Relaxed structures from a DFT study of Zn at the Σ17 (410)[001] symmetric tilt grain boundary in fcc Cu

They can include metastable forms and reference structures, such as a clean host or a free molecule. Learned potentials proposed many of the starting structures, and made any amorphous part.

A periodic cell (Cu161Zn), relaxed in r2SCAN with the first 27 atoms held:
162
Lattice="5.3635 -7.3714 0 5.3635 7.3714 0 0 0 23.923" pbc="T T T"
Cu 3.576 -4.219 0
Cu 7.151 -4.219 0
Cu 1.788 -2.368 0
Cu 5.363 -2.368 0
Cu 8.939 -2.368 0
Cu 3.576 -0.563 0
Cu 7.151 -0.563 0
Cu 5.363 3.152 0
Cu 5.363 6.808 0
Cu 5.363 -5.794 1.153
Cu 3.576 1.577 1.153
Cu 7.151 1.577 1.153
Cu 1.788 -0.205 1.53
Cu 5.363 -0.205 1.53
Cu 8.939 -0.205 1.53
Cu 3.576 -2.046 1.851
Cu 7.151 -2.046 1.851
Cu 5.363 5.325 1.851
Cu 3.576 -2.046 22.072
Cu 7.151 -2.046 22.072
Cu 5.363 5.325 22.072
Cu 1.788 -0.205 22.393
Cu 5.363 -0.205 22.393
Cu 8.939 -0.205 22.393
Cu 5.363 -5.794 22.77
Cu 3.576 1.577 22.77
Cu 7.151 1.577 22.77
Cu 5.364 -3.662 2.193
Cu 3.576 3.709 2.193
Cu 7.152 3.709 2.193
Cu 1.788 2.005 2.734
Cu 5.364 2.005 2.733
Cu 8.94 2.005 2.734
Cu 5.364 -7.18 3.204
Cu 3.577 0.19 3.202
Cu 7.152 0.191 3.202
Cu 1.79 -1.552 3.609
Cu 5.366 -1.553 3.609
Cu 8.942 -1.552 3.61
Cu 3.576 -3.253 4.021
Cu 7.154 -3.254 4.021
Cu 5.365 4.118 4.02
Cu 5.366 -4.97 4.435
Cu 3.579 2.401 4.433
Cu 7.153 2.401 4.433
Cu 1.791 0.648 4.891
Cu 5.366 0.646 4.889
Cu 8.941 0.648 4.891
Cu 3.58 -1.101 5.347
Cu 7.156 -1.101 5.347
Cu 5.368 6.271 5.348
Cu 5.368 -2.829 5.77
Cu 3.582 4.544 5.771
Cu 7.154 4.544 5.771
Cu 3.577 -4.551 6.179
Cu 7.159 -4.551 6.178
Cu 5.369 2.82 6.177
Cu 5.368 -6.278 6.604
Cu 3.585 1.092 6.603
Cu 7.153 1.092 6.604
Cu 1.796 -0.654 7.062
Cu 5.371 -0.658 7.06
Cu 8.945 -0.654 7.061
Cu 3.58 -2.408 7.515
Cu 7.162 -2.409 7.514
Cu 5.371 4.964 7.516
Cu 5.371 -4.122 7.923
Cu 3.591 3.249 7.93
Cu 7.152 3.249 7.93
Cu 1.807 1.544 8.341
Cu 5.371 1.543 8.344
Cu 8.935 1.544 8.341
Cu 5.373 7.17 8.749
Cu 3.587 -0.202 8.754
Cu 7.159 -0.202 8.754
Cu 1.796 -2.001 9.222
Cu 5.374 -2.012 9.215
Cu 8.951 -2.001 9.221
Cu 3.555 -3.703 9.753
Cu 7.19 -3.703 9.753
Cu 5.372 3.663 9.764
Zn 5.373 -5.298 10.123
Cu 3.594 2.036 10.106
Cu 7.151 2.037 10.106
Cu 1.806 0.193 10.437
Cu 5.374 0.197 10.428
Cu 8.943 0.193 10.437
Cu 3.599 -1.584 10.814
Cu 7.151 -1.584 10.814
Cu 5.374 5.797 10.81
Cu 3.592 4.222 11.949
Cu 7.151 4.222 11.949
Cu 5.374 -6.811 11.97
Cu 3.591 0.559 11.964
Cu 7.157 0.56 11.964
Cu 1.814 2.378 11.973
Cu 5.372 2.366 11.964
Cu 8.93 2.378 11.974
Cu 5.372 -3.141 12.062
Cu 3.569 -1.58 13.12
Cu 7.177 -1.58 13.12
Cu 5.373 5.789 13.116
Cu 1.799 0.206 13.495
Cu 5.372 0.196 13.495
Cu 8.946 0.206 13.495
Cu 5.372 -5.324 13.818
Cu 3.589 2.039 13.819
Cu 7.155 2.038 13.82
Cu 3.577 -3.713 14.167
Cu 7.165 -3.713 14.167
Cu 5.372 3.658 14.161
Cu 1.79 -2.005 14.708
Cu 5.371 -2.012 14.693
Cu 8.954 -2.006 14.707
Cu 3.583 -0.197 15.171
Cu 7.159 -0.197 15.171
Cu 5.371 7.179 15.169
Cu 1.796 1.549 15.58
Cu 5.371 1.545 15.58
Cu 8.945 1.548 15.58
Cu 5.37 -4.123 15.991
Cu 3.585 3.247 15.99
Cu 7.156 3.247 15.99
Cu 3.582 -2.405 16.402
Cu 7.158 -2.406 16.402
Cu 5.37 4.966 16.406
Cu 1.793 -0.651 16.862
Cu 5.369 -0.655 16.859
Cu 8.945 -0.651 16.862
Cu 5.369 -6.275 17.317
Cu 3.581 1.094 17.318
Cu 7.156 1.094 17.318
Cu 3.58 -4.548 17.742
Cu 7.157 -4.548 17.742
Cu 5.368 2.822 17.743
Cu 5.367 -2.827 18.149
Cu 3.579 4.545 18.149
Cu 7.156 4.545 18.149
Cu 3.58 -1.099 18.573
Cu 7.155 -1.099 18.573
Cu 5.367 6.274 18.574
Cu 1.791 0.65 19.03
Cu 5.367 0.648 19.03
Cu 8.942 0.65 19.03
Cu 5.366 -4.969 19.488
Cu 3.578 2.402 19.488
Cu 7.154 2.402 19.488
Cu 3.578 -3.251 19.901
Cu 7.153 -3.251 19.901
Cu 5.365 4.121 19.901
Cu 1.789 -1.551 20.311
Cu 5.365 -1.551 20.311
Cu 8.94 -1.551 20.311
Cu 5.364 -7.18 20.72
Cu 3.577 0.192 20.72
Cu 7.153 0.192 20.72
Cu 1.789 2.006 21.189
Cu 5.364 2.006 21.188
Cu 8.94 2.006 21.189
Cu 5.364 -3.661 21.729
Cu 3.576 3.71 21.728
Cu 7.152 3.71 21.728

A periodic cell (Cu161Zn), relaxed in r2SCAN with the first 27 atoms held:
162
Lattice="5.3635 -7.3714 0 5.3635 7.3714 0 0 0 23.923" pbc="T T T"
Cu 3.576 -4.219 0
Cu 7.151 -4.219 0
Cu 1.788 -2.368 0
Cu 5.363 -2.368 0
Cu 8.939 -2.368 0
Cu 3.576 -0.563 0
Cu 7.151 -0.563 0
Cu 5.363 3.152 0
Cu 5.363 6.808 0
Cu 5.363 -5.794 1.153
Cu 3.576 1.577 1.153
Cu 7.151 1.577 1.153
Cu 1.788 -0.205 1.53
Cu 5.363 -0.205 1.53
Cu 8.939 -0.205 1.53
Cu 3.576 -2.046 1.851
Cu 7.151 -2.046 1.851
Cu 5.363 5.325 1.851
Cu 3.576 -2.046 22.072
Cu 7.151 -2.046 22.072
Cu 5.363 5.325 22.072
Cu 1.788 -0.205 22.393
Cu 5.363 -0.205 22.393
Cu 8.939 -0.205 22.393
Cu 5.363 -5.794 22.77
Cu 3.576 1.577 22.77
Cu 7.151 1.577 22.77
Cu 5.364 -3.662 2.193
Cu 3.576 3.709 2.192
Cu 7.151 3.71 2.192
Cu 1.788 2.005 2.733
Cu 5.364 2.005 2.733
Cu 8.939 2.005 2.733
Cu 5.365 -7.18 3.203
Cu 3.576 0.191 3.203
Cu 7.152 0.191 3.203
Cu 1.79 -1.552 3.61
Cu 5.366 -1.552 3.609
Cu 8.942 -1.552 3.61
Cu 3.576 -3.253 4.02
Cu 7.154 -3.253 4.02
Cu 5.365 4.119 4.021
Cu 5.366 -4.969 4.432
Cu 3.578 2.403 4.432
Cu 7.153 2.403 4.433
Cu 1.791 0.649 4.891
Cu 5.366 0.649 4.889
Cu 8.942 0.649 4.891
Cu 3.58 -1.101 5.348
Cu 7.156 -1.1 5.347
Cu 5.368 6.272 5.35
Cu 5.369 -2.827 5.768
Cu 3.582 4.545 5.772
Cu 7.155 4.545 5.772
Cu 3.579 -4.549 6.176
Cu 7.158 -4.549 6.177
Cu 5.369 2.822 6.178
Cu 5.369 -6.275 6.602
Cu 3.583 1.095 6.602
Cu 7.155 1.095 6.602
Cu 1.797 -0.653 7.061
Cu 5.371 -0.656 7.059
Cu 8.945 -0.653 7.061
Cu 3.585 -2.408 7.515
Cu 7.159 -2.408 7.515
Cu 5.371 4.965 7.518
Cu 5.372 -4.121 7.923
Cu 3.586 3.248 7.929
Cu 7.157 3.248 7.928
Cu 5.371 1.546 8.343
Cu 1.798 1.55 8.337
Cu 8.943 1.55 8.337
Cu 3.59 -0.199 8.747
Cu 7.156 -0.199 8.748
Cu 5.372 7.175 8.745
Cu 1.799 -2.01 9.216
Cu 5.374 -2.013 9.222
Cu 8.948 -2.01 9.216
Cu 3.58 -3.711 9.756
Cu 7.166 -3.711 9.756
Cu 5.372 3.656 9.759
Cu 5.373 -5.317 10.088
Cu 3.587 2.041 10.103
Cu 7.159 2.042 10.103
Cu 1.808 0.202 10.411
Cu 5.374 0.199 10.429
Cu 8.941 0.203 10.412
Cu 3.586 -1.581 10.806
Cu 7.164 -1.58 10.806
Cu 5.374 5.786 10.801
Zn 5.374 -6.797 11.958
Cu 5.373 -3.146 11.969
Cu 3.584 0.56 11.958
Cu 7.164 0.561 11.958
Cu 1.81 2.387 11.96
Cu 5.372 2.367 11.96
Cu 8.936 2.386 11.96
Cu 3.594 4.224 11.956
Cu 7.151 4.223 11.956
Cu 3.58 -1.583 13.113
Cu 7.166 -1.583 13.113
Cu 5.374 5.781 13.117
Cu 1.805 0.204 13.506
Cu 5.373 0.199 13.487
Cu 8.94 0.204 13.506
Cu 5.372 -5.319 13.83
Cu 3.586 2.039 13.815
Cu 7.157 2.04 13.815
Cu 3.578 -3.713 14.165
Cu 7.165 -3.714 14.165
Cu 5.371 3.653 14.163
Cu 1.796 -2.011 14.705
Cu 5.372 -2.014 14.695
Cu 8.947 -2.011 14.705
Cu 3.588 -0.2 15.171
Cu 7.154 -0.2 15.171
Cu 5.371 7.175 15.173
Cu 1.798 1.549 15.584
Cu 5.371 1.544 15.577
Cu 8.943 1.549 15.584
Cu 5.37 -4.123 15.995
Cu 3.585 3.245 15.991
Cu 7.156 3.245 15.991
Cu 3.583 -2.408 16.404
Cu 7.157 -2.409 16.404
Cu 5.37 4.965 16.403
Cu 1.795 -0.653 16.86
Cu 5.369 -0.657 16.861
Cu 8.943 -0.653 16.861
Cu 5.368 -6.276 17.318
Cu 3.583 1.093 17.318
Cu 7.154 1.093 17.318
Cu 3.579 -4.549 17.745
Cu 7.158 -4.549 17.745
Cu 5.369 2.822 17.743
Cu 3.58 4.545 18.149
Cu 7.155 4.545 18.149
Cu 5.367 -2.828 18.152
Cu 3.579 -1.1 18.574
Cu 7.155 -1.1 18.574
Cu 5.367 6.273 18.572
Cu 1.792 0.649 19.03
Cu 5.367 0.648 19.031
Cu 8.942 0.649 19.03
Cu 5.365 -4.969 19.489
Cu 3.578 2.402 19.489
Cu 7.153 2.402 19.489
Cu 3.576 -3.251 19.902
Cu 7.154 -3.251 19.902
Cu 5.365 4.12 19.901
Cu 1.789 -1.551 20.311
Cu 5.365 -1.552 20.311
Cu 8.941 -1.551 20.311
Cu 5.365 -7.18 20.719
Cu 3.577 0.191 20.72
Cu 7.153 0.191 20.72
Cu 1.789 2.005 21.189
Cu 5.364 2.006 21.189
Cu 8.94 2.006 21.189
Cu 5.364 -3.661 21.728
Cu 3.576 3.71 21.729
Cu 7.151 3.71 21.729

A periodic cell (Cu162Zn), relaxed in r2SCAN with the first 27 atoms held:
163
Lattice="5.3635 -7.3714 0 5.3635 7.3714 0 0 0 23.923" pbc="T T T"
Cu 3.576 -4.219 0
Cu 7.151 -4.219 0
Cu 1.788 -2.368 0
Cu 5.363 -2.368 0
Cu 8.939 -2.368 0
Cu 3.576 -0.563 0
Cu 7.151 -0.563 0
Cu 5.363 3.152 0
Cu 5.363 6.808 0
Cu 5.363 -5.794 1.153
Cu 3.576 1.577 1.153
Cu 7.151 1.577 1.153
Cu 1.788 -0.205 1.53
Cu 5.363 -0.205 1.53
Cu 8.939 -0.205 1.53
Cu 3.576 -2.046 1.851
Cu 7.151 -2.046 1.851
Cu 5.363 5.325 1.851
Cu 3.576 -2.046 22.072
Cu 7.151 -2.046 22.072
Cu 5.363 5.325 22.072
Cu 1.788 -0.205 22.393
Cu 5.363 -0.205 22.393
Cu 8.939 -0.205 22.393
Cu 5.363 -5.794 22.77
Cu 3.576 1.577 22.77
Cu 7.151 1.577 22.77
Cu 5.364 -3.661 2.18
Cu 3.576 3.71 2.186
Cu 7.151 3.71 2.185
Cu 1.788 2.008 2.721
Cu 5.364 2.005 2.729
Cu 8.94 2.008 2.721
Cu 5.365 -7.182 3.192
Cu 3.579 0.188 3.198
Cu 7.15 0.188 3.198
Cu 1.795 -1.554 3.602
Cu 5.365 -1.555 3.603
Cu 8.936 -1.554 3.602
Cu 3.584 -3.256 4.009
Cu 7.147 -3.255 4.01
Cu 5.365 4.122 4.008
Cu 5.366 -4.969 4.416
Cu 3.573 2.4 4.415
Cu 7.157 2.4 4.415
Cu 1.79 0.649 4.87
Cu 5.367 0.64 4.885
Cu 8.942 0.65 4.87
Cu 3.588 -1.108 5.342
Cu 7.148 -1.108 5.342
Cu 5.368 6.27 5.321
Cu 5.368 -2.83 5.766
Cu 3.565 4.538 5.751
Cu 7.172 4.539 5.751
Cu 5.369 2.82 6.131
Cu 3.587 -4.55 6.162
Cu 7.15 -4.551 6.163
Cu 5.369 -6.272 6.578
Cu 3.575 1.086 6.577
Cu 7.162 1.087 6.577
Cu 1.79 -0.657 7.02
Cu 8.951 -0.657 7.02
Cu 5.371 -0.669 7.076
Cu 5.372 4.939 7.444
Cu 3.594 -2.413 7.527
Cu 7.148 -2.413 7.526
Cu 5.371 -4.112 7.928
Cu 3.581 3.234 7.897
Cu 7.161 3.235 7.898
Cu 1.792 1.538 8.311
Cu 8.949 1.539 8.311
Cu 5.37 1.57 8.258
Cu 3.556 -0.214 8.722
Cu 7.189 -0.214 8.721
Cu 5.372 7.17 8.709
Cu 1.728 -2.019 9.134
Cu 9.018 -2.019 9.131
Cu 5.374 -2.01 9.319
Cu 3.559 -3.745 9.73
Cu 7.186 -3.746 9.73
Cu 5.373 3.639 9.761
Cu 5.372 -5.358 10.064
Cu 3.59 2.016 10.078
Cu 7.157 2.016 10.078
Cu 5.375 0.309 10.264
Cu 1.781 0.214 10.403
Cu 8.967 0.214 10.401
Cu 3.363 -1.633 10.773
Cu 7.388 -1.634 10.773
Cu 5.373 5.804 10.799
Cu 5.373 -6.786 11.958
Zn 5.378 -3.605 11.973
Cu 5.375 -1.298 11.956
Cu 3.631 0.491 11.957
Cu 7.119 0.491 11.958
Cu 1.927 2.276 11.959
Cu 5.375 2.301 11.959
Cu 8.821 2.279 11.96
Cu 3.7 4.152 11.974
Cu 7.046 4.155 11.965
Cu 3.368 -1.636 13.149
Cu 7.381 -1.637 13.146
Cu 5.373 5.802 13.122
Cu 1.782 0.212 13.514
Cu 8.964 0.211 13.515
Cu 5.373 0.309 13.651
Cu 3.589 2.014 13.84
Cu 7.157 2.013 13.841
Cu 5.372 -5.367 13.859
Cu 3.559 -3.75 14.192
Cu 7.184 -3.75 14.19
Cu 5.372 3.635 14.162
Cu 5.374 -2.011 14.604
Cu 1.729 -2.022 14.785
Cu 9.015 -2.022 14.786
Cu 3.556 -0.215 15.198
Cu 7.187 -0.216 15.197
Cu 5.372 7.165 15.21
Cu 1.793 1.535 15.61
Cu 8.949 1.535 15.611
Cu 5.37 1.566 15.663
Cu 5.371 -4.116 15.993
Cu 3.58 3.231 16.022
Cu 7.16 3.231 16.023
Cu 3.594 -2.414 16.394
Cu 7.148 -2.415 16.395
Cu 5.37 4.937 16.474
Cu 5.37 -0.671 16.846
Cu 1.789 -0.659 16.901
Cu 8.949 -0.659 16.901
Cu 5.369 -6.276 17.342
Cu 3.574 1.084 17.344
Cu 7.162 1.084 17.344
Cu 3.587 -4.552 17.759
Cu 7.15 -4.552 17.759
Cu 5.368 2.818 17.79
Cu 5.367 -2.831 18.155
Cu 3.564 4.537 18.169
Cu 7.171 4.537 18.169
Cu 3.587 -1.108 18.58
Cu 7.148 -1.107 18.58
Cu 5.367 6.269 18.599
Cu 5.367 0.639 19.036
Cu 1.79 0.648 19.051
Cu 8.943 0.647 19.051
Cu 5.366 -4.971 19.505
Cu 3.574 2.399 19.506
Cu 7.158 2.399 19.506
Cu 3.584 -3.255 19.913
Cu 7.147 -3.255 19.912
Cu 5.365 4.122 19.915
Cu 1.795 -1.554 20.319
Cu 5.365 -1.555 20.318
Cu 8.936 -1.554 20.319
Cu 5.364 -7.183 20.73
Cu 3.579 0.188 20.725
Cu 7.15 0.188 20.725
Cu 1.788 2.007 21.201
Cu 5.364 2.005 21.194
Cu 8.94 2.007 21.201
Cu 5.364 -3.661 21.741
Cu 3.576 3.71 21.735
Cu 7.152 3.711 21.736

A slab (Cu162Zn), relaxed in r2SCAN with the first 27 atoms held:
163
Lattice="5.3635 -7.3714 0 5.3635 7.3714 0 0 0 35.94" pbc="T T F"
Cu 3.577 -2.036 16.774
Cu 7.152 -2.036 16.774
Cu 5.364 5.335 16.774
Cu 1.789 -0.191 17.088
Cu 5.364 -0.191 17.088
Cu 8.94 -0.191 17.088
Cu 5.364 -5.777 17.466
Cu 3.577 1.594 17.466
Cu 7.152 1.594 17.466
Cu 3.577 -4.198 18.611
Cu 7.152 -4.198 18.611
Cu 1.789 -2.352 18.621
Cu 5.364 -2.352 18.621
Cu 8.94 -2.352 18.621
Cu 3.577 -0.542 18.62
Cu 7.152 -0.542 18.62
Cu 5.364 3.173 18.611
Cu 5.364 6.829 18.62
Cu 5.364 -5.769 19.77
Cu 3.577 1.602 19.77
Cu 7.152 1.602 19.77
Cu 1.789 -0.186 20.148
Cu 5.364 -0.186 20.148
Cu 8.94 -0.186 20.148
Cu 3.577 -2.028 20.471
Cu 7.152 -2.028 20.471
Cu 5.364 5.343 20.471
Cu 5.375 -6.649 6.475
Cu 3.588 0.722 6.475
Cu 7.163 0.722 6.474
Cu 1.8 2.41 6.862
Cu 5.375 2.41 6.862
Cu 8.951 2.41 6.862
Cu 5.375 -3.242 7.257
Cu 3.587 4.13 7.257
Cu 7.163 4.13 7.256
Cu 3.588 -1.516 7.619
Cu 7.163 -1.516 7.619
Cu 5.376 5.855 7.619
Cu 1.799 0.189 8.034
Cu 5.375 0.19 8.034
Cu 8.95 0.19 8.034
Cu 5.375 -5.394 8.532
Cu 3.588 1.978 8.531
Cu 7.163 1.978 8.531
Cu 3.587 -3.64 8.948
Cu 7.163 -3.64 8.949
Cu 5.375 3.732 8.948
Cu 1.801 -1.916 9.367
Cu 5.376 -1.915 9.368
Cu 8.952 -1.915 9.367
Cu 3.587 -0.195 9.807
Cu 7.163 -0.195 9.807
Cu 5.375 7.177 9.806
Cu 1.8 1.534 10.246
Cu 5.375 1.535 10.246
Cu 8.95 1.534 10.246
Cu 5.375 -4.101 10.679
Cu 3.588 3.271 10.68
Cu 7.163 3.271 10.68
Cu 3.587 -2.369 11.111
Cu 7.163 -2.368 11.111
Cu 5.375 5.003 11.111
Cu 1.798 -0.635 11.544
Cu 5.373 -0.635 11.545
Cu 8.949 -0.635 11.544
Cu 5.372 -6.27 11.99
Cu 3.584 1.102 11.991
Cu 7.159 1.102 11.991
Cu 3.583 -4.539 12.421
Cu 7.159 -4.539 12.421
Cu 5.372 2.832 12.423
Cu 5.37 -2.811 12.841
Cu 3.583 4.56 12.843
Cu 7.157 4.56 12.843
Cu 3.581 -1.08 13.274
Cu 7.157 -1.08 13.274
Cu 5.369 6.291 13.274
Cu 1.792 0.663 13.716
Cu 5.368 0.663 13.716
Cu 8.944 0.663 13.716
Cu 5.368 -4.959 14.171
Cu 3.579 2.413 14.172
Cu 7.157 2.413 14.173
Cu 3.58 -3.24 14.59
Cu 7.154 -3.24 14.59
Cu 5.367 4.132 14.592
Cu 1.792 -1.537 15.008
Cu 5.367 -1.538 15.006
Cu 8.942 -1.537 15.008
Cu 5.367 -7.164 15.416
Cu 3.578 0.207 15.416
Cu 7.154 0.207 15.416
Cu 1.79 2.018 15.878
Cu 5.366 2.017 15.876
Cu 8.942 2.018 15.878
Cu 5.365 -3.648 16.421
Cu 3.577 3.723 16.419
Cu 7.153 3.723 16.418
Cu 5.365 -3.642 20.826
Cu 3.576 3.73 20.821
Cu 7.152 3.729 20.822
Cu 1.788 2.025 21.355
Cu 5.365 2.027 21.353
Cu 8.942 2.024 21.356
Cu 5.365 -7.157 21.819
Cu 3.576 0.212 21.821
Cu 7.154 0.212 21.821
Cu 1.788 -1.532 22.235
Cu 5.365 -1.531 22.231
Cu 8.941 -1.532 22.235
Cu 3.575 -3.234 22.649
Cu 7.155 -3.234 22.649
Cu 5.364 4.138 22.651
Cu 5.366 -4.951 23.068
Cu 3.578 2.418 23.059
Cu 7.152 2.42 23.058
Cu 1.79 0.673 23.514
Cu 5.366 0.673 23.511
Cu 8.942 0.673 23.515
Cu 3.576 -1.074 23.969
Cu 7.157 -1.075 23.97
Cu 5.367 6.3 23.964
Cu 5.367 -2.804 24.396
Cu 3.582 4.564 24.405
Cu 7.154 4.565 24.404
Cu 3.577 -4.528 24.817
Cu 7.16 -4.528 24.816
Cu 5.369 2.84 24.814
Cu 5.369 -6.254 25.248
Cu 3.58 1.119 25.239
Cu 7.159 1.117 25.239
Cu 1.79 -0.625 25.69
Cu 5.37 -0.619 25.679
Cu 8.95 -0.626 25.69
Cu 3.575 -2.369 26.145
Cu 7.166 -2.37 26.144
Cu 5.37 5.011 26.138
Cu 5.37 -4.086 26.563
Cu 3.588 3.285 26.577
Cu 7.153 3.286 26.575
Cu 1.79 1.572 26.988
Cu 5.371 1.563 26.985
Cu 8.948 1.572 26.986
Cu 3.573 -0.177 27.396
Cu 7.168 -0.176 27.397
Cu 5.369 7.208 27.408
Cu 5.371 -1.915 27.828
Cu 1.786 -1.96 27.899
Cu 8.953 -1.961 27.899
Cu 3.534 -3.698 28.348
Cu 7.204 -3.7 28.349
Cu 5.37 3.695 28.322
Cu 5.369 -5.396 28.737
Cu 3.599 1.953 28.689
Cu 7.141 1.953 28.69
Cu 5.37 0.249 29.088
Cu 1.803 0.256 29.078
Cu 8.936 0.255 29.08
Cu 3.584 -1.46 29.476
Cu 7.156 -1.461 29.477
Cu 5.369 5.947 29.46
Zn 5.367 -3.189 29.929

A slab (Cu161Zn), relaxed in r2SCAN with the first 27 atoms held:
162
Lattice="5.3635 -7.3714 0 5.3635 7.3714 0 0 0 35.94" pbc="T T F"
Cu 3.577 -2.036 16.774
Cu 7.152 -2.036 16.774
Cu 5.364 5.335 16.774
Cu 1.789 -0.191 17.088
Cu 5.364 -0.191 17.088
Cu 8.94 -0.191 17.088
Cu 5.364 -5.777 17.466
Cu 3.577 1.594 17.466
Cu 7.152 1.594 17.466
Cu 3.577 -4.198 18.611
Cu 7.152 -4.198 18.611
Cu 1.789 -2.352 18.621
Cu 5.364 -2.352 18.621
Cu 8.94 -2.352 18.621
Cu 3.577 -0.542 18.62
Cu 7.152 -0.542 18.62
Cu 5.364 3.173 18.611
Cu 5.364 6.829 18.62
Cu 5.364 -5.769 19.77
Cu 3.577 1.602 19.77
Cu 7.152 1.602 19.77
Cu 1.789 -0.186 20.148
Cu 5.364 -0.186 20.148
Cu 8.94 -0.186 20.148
Cu 3.577 -2.028 20.471
Cu 7.152 -2.028 20.471
Cu 5.364 5.343 20.471
Cu 5.375 -6.651 6.475
Cu 3.587 0.721 6.475
Cu 7.162 0.721 6.474
Cu 1.799 2.409 6.863
Cu 5.375 2.409 6.862
Cu 8.95 2.409 6.862
Cu 5.374 -3.243 7.257
Cu 3.586 4.128 7.257
Cu 7.162 4.129 7.257
Cu 3.587 -1.517 7.619
Cu 7.162 -1.517 7.619
Cu 5.375 5.854 7.619
Cu 1.798 0.188 8.034
Cu 5.374 0.188 8.034
Cu 8.95 0.189 8.034
Cu 5.374 -5.395 8.532
Cu 3.586 1.977 8.532
Cu 7.162 1.977 8.531
Cu 3.587 -3.641 8.949
Cu 7.162 -3.641 8.949
Cu 5.375 3.73 8.949
Cu 1.8 -1.917 9.368
Cu 5.376 -1.917 9.368
Cu 8.951 -1.916 9.368
Cu 3.587 -0.196 9.807
Cu 7.162 -0.196 9.807
Cu 5.374 7.176 9.807
Cu 1.798 1.533 10.247
Cu 5.375 1.533 10.246
Cu 8.949 1.533 10.246
Cu 5.374 -4.102 10.68
Cu 3.587 3.27 10.68
Cu 7.163 3.269 10.68
Cu 3.586 -2.369 11.111
Cu 7.162 -2.37 11.112
Cu 5.374 5.002 11.111
Cu 1.797 -0.636 11.545
Cu 5.373 -0.636 11.545
Cu 8.948 -0.636 11.545
Cu 5.371 -6.27 11.991
Cu 3.583 1.101 11.991
Cu 7.159 1.101 11.992
Cu 3.583 -4.54 12.422
Cu 7.159 -4.54 12.422
Cu 5.371 2.831 12.422
Cu 5.369 -2.813 12.843
Cu 3.582 4.559 12.843
Cu 7.157 4.559 12.842
Cu 3.58 -1.081 13.275
Cu 7.156 -1.081 13.275
Cu 5.369 6.29 13.275
Cu 1.792 0.662 13.717
Cu 5.368 0.662 13.717
Cu 8.943 0.663 13.718
Cu 5.367 -4.96 14.173
Cu 3.58 2.411 14.173
Cu 7.155 2.411 14.174
Cu 3.578 -3.241 14.592
Cu 7.154 -3.24 14.591
Cu 5.367 4.131 14.591
Cu 1.791 -1.539 15.009
Cu 5.366 -1.539 15.008
Cu 8.942 -1.538 15.008
Cu 5.366 -7.165 15.417
Cu 3.578 0.206 15.417
Cu 7.154 0.206 15.417
Cu 1.79 2.018 15.878
Cu 5.365 2.018 15.879
Cu 8.941 2.018 15.88
Cu 5.365 -3.648 16.42
Cu 3.577 3.723 16.42
Cu 7.153 3.723 16.421
Cu 5.365 -3.642 20.821
Cu 3.577 3.729 20.821
Cu 7.152 3.73 20.817
Cu 1.79 2.024 21.356
Cu 5.365 2.022 21.358
Cu 8.941 2.022 21.358
Cu 5.365 -7.159 21.82
Cu 3.577 0.212 21.819
Cu 7.153 0.212 21.818
Cu 1.789 -1.532 22.237
Cu 5.365 -1.532 22.234
Cu 8.941 -1.532 22.234
Cu 3.578 -3.235 22.647
Cu 7.153 -3.235 22.648
Cu 5.365 4.136 22.648
Cu 5.365 -4.952 23.062
Cu 3.578 2.419 23.062
Cu 7.153 2.422 23.057
Cu 1.791 0.671 23.513
Cu 5.367 0.669 23.518
Cu 8.942 0.669 23.518
Cu 3.581 -1.074 23.969
Cu 7.155 -1.074 23.966
Cu 5.366 6.297 23.97
Cu 5.37 -2.806 24.401
Cu 3.58 4.565 24.401
Cu 7.157 4.565 24.4
Cu 3.583 -4.528 24.815
Cu 7.157 -4.526 24.814
Cu 5.369 2.844 24.815
Cu 5.37 -6.256 25.241
Cu 3.582 1.116 25.241
Cu 7.158 1.122 25.233
Cu 1.795 -0.628 25.69
Cu 5.372 -0.629 25.7
Cu 8.944 -0.63 25.7
Cu 3.583 -2.364 26.14
Cu 7.159 -2.362 26.143
Cu 5.372 5.006 26.14
Cu 5.371 -4.082 26.57
Cu 3.584 3.289 26.571
Cu 7.16 3.29 26.571
Cu 1.794 1.569 26.976
Cu 5.37 1.572 26.98
Cu 8.948 1.572 26.98
Cu 3.583 -0.179 27.397
Cu 7.159 -0.168 27.39
Cu 5.371 7.192 27.398
Cu 1.796 -1.972 27.9
Cu 5.366 -1.976 27.911
Cu 8.952 -1.978 27.912
Cu 3.581 -3.682 28.325
Cu 7.158 -3.69 28.322
Cu 5.374 3.689 28.325
Cu 5.372 -5.4 28.678
Cu 3.58 1.972 28.678
Cu 7.159 1.971 28.679
Cu 1.795 0.259 29.067
Cu 5.365 0.259 29.072
Cu 8.954 0.258 29.072
Cu 3.576 -1.43 29.459
Zn 7.158 -1.448 29.525
Cu 5.378 5.94 29.459
